Relaxed structures from a DFT study of atomic H adsorbed on Mo(110) precovered with 6.2 Br per nm²

They can include metastable forms and reference structures, such as a clean host or a free molecule. Learned potentials proposed many of the starting structures, and made any amorphous part.

A slab (Br7HMo64), relaxed in rev-vdW-DF2 with the first 32 atoms held:
72
Lattice="10.9074 0 0 -3.6358 10.2836 0 0 0 22.5" pbc="T T F"
Mo 0 0 6
Mo 2.727 0 6
Mo 5.454 0 6
Mo 8.181 0 6
Mo -0.909 2.571 6
Mo 1.818 2.571 6
Mo 4.545 2.571 6
Mo 7.272 2.571 6
Mo -1.818 5.142 6
Mo 0.909 5.142 6
Mo 3.636 5.142 6
Mo 6.363 5.142 6
Mo -2.727 7.713 6
Mo 0 7.713 6
Mo 2.727 7.713 6
Mo 5.454 7.713 6
Mo 0.909 1.285 8.226
Mo 3.636 1.285 8.226
Mo 6.363 1.285 8.226
Mo 9.089 1.285 8.226
Mo 0 3.856 8.226
Mo 2.727 3.856 8.226
Mo 5.454 3.856 8.226
Mo 8.181 3.856 8.226
Mo -0.909 6.427 8.226
Mo 1.818 6.427 8.226
Mo 4.545 6.427 8.226
Mo 7.272 6.427 8.226
Mo -1.818 8.998 8.226
Mo 0.909 8.998 8.226
Mo 3.636 8.998 8.226
Mo 6.363 8.998 8.226
Mo 10.897 0.008 10.425
Mo 1.826 2.558 10.448
Mo -0.01 7.719 10.449
Mo 5.468 7.709 10.448
Mo 8.172 0.016 10.472
Mo 4.545 2.569 10.48
Mo 7.253 2.584 10.461
Mo 9.98 2.574 10.472
Mo -1.803 5.132 10.453
Mo 0.91 5.138 10.477
Mo 6.364 5.142 10.48
Mo 3.621 5.152 10.456
Mo -2.716 7.705 10.475
Mo 2.73 7.713 10.478
Mo -0.898 10.276 10.475
Mo 1.832 10.273 10.453
Mo -1.868 9.032 12.536
Mo 3.691 1.252 12.564
Mo 9.11 1.27 12.571
Mo 0.036 3.817 12.558
Mo 5.403 3.892 12.559
Mo 7.321 6.386 12.565
Mo 1.774 6.458 12.551
Mo 3.684 8.978 12.558
Mo 0.908 1.305 12.683
Mo 6.37 1.287 12.749
Mo 2.716 3.83 12.746
Mo 8.182 3.85 12.749
Mo -0.907 6.416 12.743
Mo 4.566 6.446 12.746
Mo 0.921 8.999 12.744
Mo 6.344 8.992 12.683
H 10.336 0.405 13.756
Br 2.466 1.956 14.786
Br 6.493 3.121 14.791
Br -1.044 4.58 14.795
Br 2.901 5.661 14.766
Br 6.248 7.305 14.786
Br -0.766 8.254 14.772
Br 2.604 9.74 14.795

A slab (Br7HMo64), relaxed in rev-vdW-DF2 with the first 32 atoms held:
72
Lattice="10.9074 0 0 -3.6358 10.2836 0 0 0 22.5" pbc="T T F"
Mo 0 0 6
Mo 2.727 0 6
Mo 5.454 0 6
Mo 8.181 0 6
Mo -0.909 2.571 6
Mo 1.818 2.571 6
Mo 4.545 2.571 6
Mo 7.272 2.571 6
Mo -1.818 5.142 6
Mo 0.909 5.142 6
Mo 3.636 5.142 6
Mo 6.363 5.142 6
Mo -2.727 7.713 6
Mo 0 7.713 6
Mo 2.727 7.713 6
Mo 5.454 7.713 6
Mo 0.909 1.285 8.226
Mo 3.636 1.285 8.226
Mo 6.363 1.285 8.226
Mo 9.089 1.285 8.226
Mo 0 3.856 8.226
Mo 2.727 3.856 8.226
Mo 5.454 3.856 8.226
Mo 8.181 3.856 8.226
Mo -0.909 6.427 8.226
Mo 1.818 6.427 8.226
Mo 4.545 6.427 8.226
Mo 7.272 6.427 8.226
Mo -1.818 8.998 8.226
Mo 0.909 8.998 8.226
Mo 3.636 8.998 8.226
Mo 6.363 8.998 8.226
Mo 8.178 0.019 10.438
Mo 7.289 2.56 10.444
Mo 0.909 5.133 10.444
Mo 0.018 7.705 10.414
Mo 5.437 7.717 10.445
Mo -0.907 2.57 10.469
Mo 1.798 2.582 10.45
Mo 4.542 2.571 10.472
Mo -1.815 5.148 10.451
Mo 3.634 5.148 10.493
Mo 6.36 5.148 10.493
Mo 2.728 7.71 10.455
Mo 8.18 7.708 10.488
Mo -0.915 10.282 10.49
Mo 1.808 10.28 10.475
Mo 7.266 10.279 10.458
Mo 3.674 8.982 12.541
Mo 3.578 1.346 12.576
Mo 9.093 1.273 12.569
Mo 5.522 3.784 12.567
Mo -0.002 3.87 12.556
Mo 7.206 6.442 12.588
Mo 1.727 6.499 12.572
Mo -1.707 8.93 12.578
Mo 0.89 1.276 12.726
Mo 6.353 1.286 12.732
Mo 2.744 3.862 12.718
Mo 8.181 3.869 12.723
Mo -0.894 6.404 12.655
Mo 0.896 9.034 12.712
Mo 6.336 9.06 12.658
Mo 4.497 6.401 12.783
H 5.965 7.364 13.715
Br 2.878 7.646 14.721
Br -2.972 9.705 14.745
Br 4.63 0.505 14.801
Br 8.012 2.046 14.797
Br 1.047 3.095 14.793
Br 4.459 4.516 14.799
Br 8.546 5.713 14.766

A slab (Br7HMo64), relaxed in rev-vdW-DF2 with the first 32 atoms held:
72
Lattice="10.9074 0 0 -3.6358 10.2836 0 0 0 22.5" pbc="T T F"
Mo 0 0 6
Mo 2.727 0 6
Mo 5.454 0 6
Mo 8.181 0 6
Mo -0.909 2.571 6
Mo 1.818 2.571 6
Mo 4.545 2.571 6
Mo 7.272 2.571 6
Mo -1.818 5.142 6
Mo 0.909 5.142 6
Mo 3.636 5.142 6
Mo 6.363 5.142 6
Mo -2.727 7.713 6
Mo 0 7.713 6
Mo 2.727 7.713 6
Mo 5.454 7.713 6
Mo 0.909 1.285 8.226
Mo 3.636 1.285 8.226
Mo 6.363 1.285 8.226
Mo 9.089 1.285 8.226
Mo 0 3.856 8.226
Mo 2.727 3.856 8.226
Mo 5.454 3.856 8.226
Mo 8.181 3.856 8.226
Mo -0.909 6.427 8.226
Mo 1.818 6.427 8.226
Mo 4.545 6.427 8.226
Mo 7.272 6.427 8.226
Mo -1.818 8.998 8.226
Mo 0.909 8.998 8.226
Mo 3.636 8.998 8.226
Mo 6.363 8.998 8.226
Mo -0.895 2.568 10.449
Mo 4.536 2.577 10.449
Mo 0.898 5.15 10.422
Mo 2.734 7.701 10.449
Mo 0.001 0.001 10.48
Mo 8.166 0.011 10.454
Mo 1.828 2.564 10.475
Mo 7.275 2.572 10.475
Mo 3.646 5.134 10.475
Mo 6.377 5.131 10.453
Mo 9.08 5.159 10.471
Mo -0.019 7.716 10.471
Mo 5.453 7.711 10.48
Mo 8.163 7.726 10.461
Mo -0.894 10.274 10.453
Mo 1.818 10.28 10.476
Mo 2.675 3.893 12.536
Mo 0.959 1.245 12.564
Mo 6.32 1.316 12.55
Mo 8.226 3.838 12.556
Mo -0.886 6.411 12.57
Mo 4.6 6.394 12.564
Mo 0.942 8.962 12.556
Mo 6.308 9.036 12.56
Mo 3.639 1.276 12.742
Mo 9.108 1.302 12.744
Mo -0.019 3.852 12.684
Mo 5.465 3.857 12.742
Mo 1.816 6.447 12.684
Mo 7.28 6.43 12.747
Mo -1.818 8.99 12.747
Mo 3.627 8.975 12.744
H 0.337 5.546 13.759
Br 7.439 0.524 14.77
Br -0.113 2.168 14.784
Br 3.776 3.115 14.771
Br 7.152 4.601 14.795
Br 3.373 7.096 14.784
Br 7.398 8.266 14.791
Br -0.136 9.719 14.795

A slab (Br7HMo64), relaxed in rev-vdW-DF2 with the first 32 atoms held:
72
Lattice="10.9074 0 0 -3.6358 10.2836 0 0 0 22.5" pbc="T T F"
Mo 0 0 6
Mo 2.727 0 6
Mo 5.454 0 6
Mo 8.181 0 6
Mo -0.909 2.571 6
Mo 1.818 2.571 6
Mo 4.545 2.571 6
Mo 7.272 2.571 6
Mo -1.818 5.142 6
Mo 0.909 5.142 6
Mo 3.636 5.142 6
Mo 6.363 5.142 6
Mo -2.727 7.713 6
Mo 0 7.713 6
Mo 2.727 7.713 6
Mo 5.454 7.713 6
Mo 0.909 1.285 8.226
Mo 3.636 1.285 8.226
Mo 6.363 1.285 8.226
Mo 9.089 1.285 8.226
Mo 0 3.856 8.226
Mo 2.727 3.856 8.226
Mo 5.454 3.856 8.226
Mo 8.181 3.856 8.226
Mo -0.909 6.427 8.226
Mo 1.818 6.427 8.226
Mo 4.545 6.427 8.226
Mo 7.272 6.427 8.226
Mo -1.818 8.998 8.226
Mo 0.909 8.998 8.226
Mo 3.636 8.998 8.226
Mo 6.363 8.998 8.226
Mo 1.794 2.582 10.445
Mo 7.288 2.565 10.449
Mo 0.907 5.12 10.438
Mo 0.025 7.706 10.428
Mo 2.717 7.712 10.446
Mo 5.441 7.73 10.425
Mo 8.172 0.007 10.462
Mo 4.544 2.574 10.47
Mo 9.992 2.564 10.473
Mo -1.81 5.148 10.453
Mo 3.637 5.15 10.466
Mo 6.371 5.143 10.48
Mo -2.721 7.712 10.473
Mo -0.907 10.28 10.485
Mo 1.816 10.276 10.504
Mo 7.266 10.275 10.464
Mo 9.079 1.295 12.588
Mo 3.566 1.365 12.563
Mo 5.504 3.804 12.582
Mo -0.009 3.863 12.562
Mo -0.892 6.393 12.642
Mo 1.754 6.475 12.552
Mo 7.18 6.484 12.575
Mo -1.704 8.945 12.57
Mo 3.68 8.913 12.617
Mo 0.9 1.278 12.733
Mo 6.321 1.326 12.736
Mo 2.733 3.878 12.725
Mo 8.188 3.853 12.724
Mo 4.568 6.385 12.663
Mo 6.378 8.998 12.66
Mo 0.921 9.039 12.773
H 5.019 9.81 13.697
Br 8.489 5.763 14.742
Br 2.381 7.811 14.748
Br -2.94 9.681 14.749
Br 4.597 0.646 14.809
Br 7.998 2.125 14.818
Br 1.074 3.094 14.791
Br 4.425 4.692 14.788
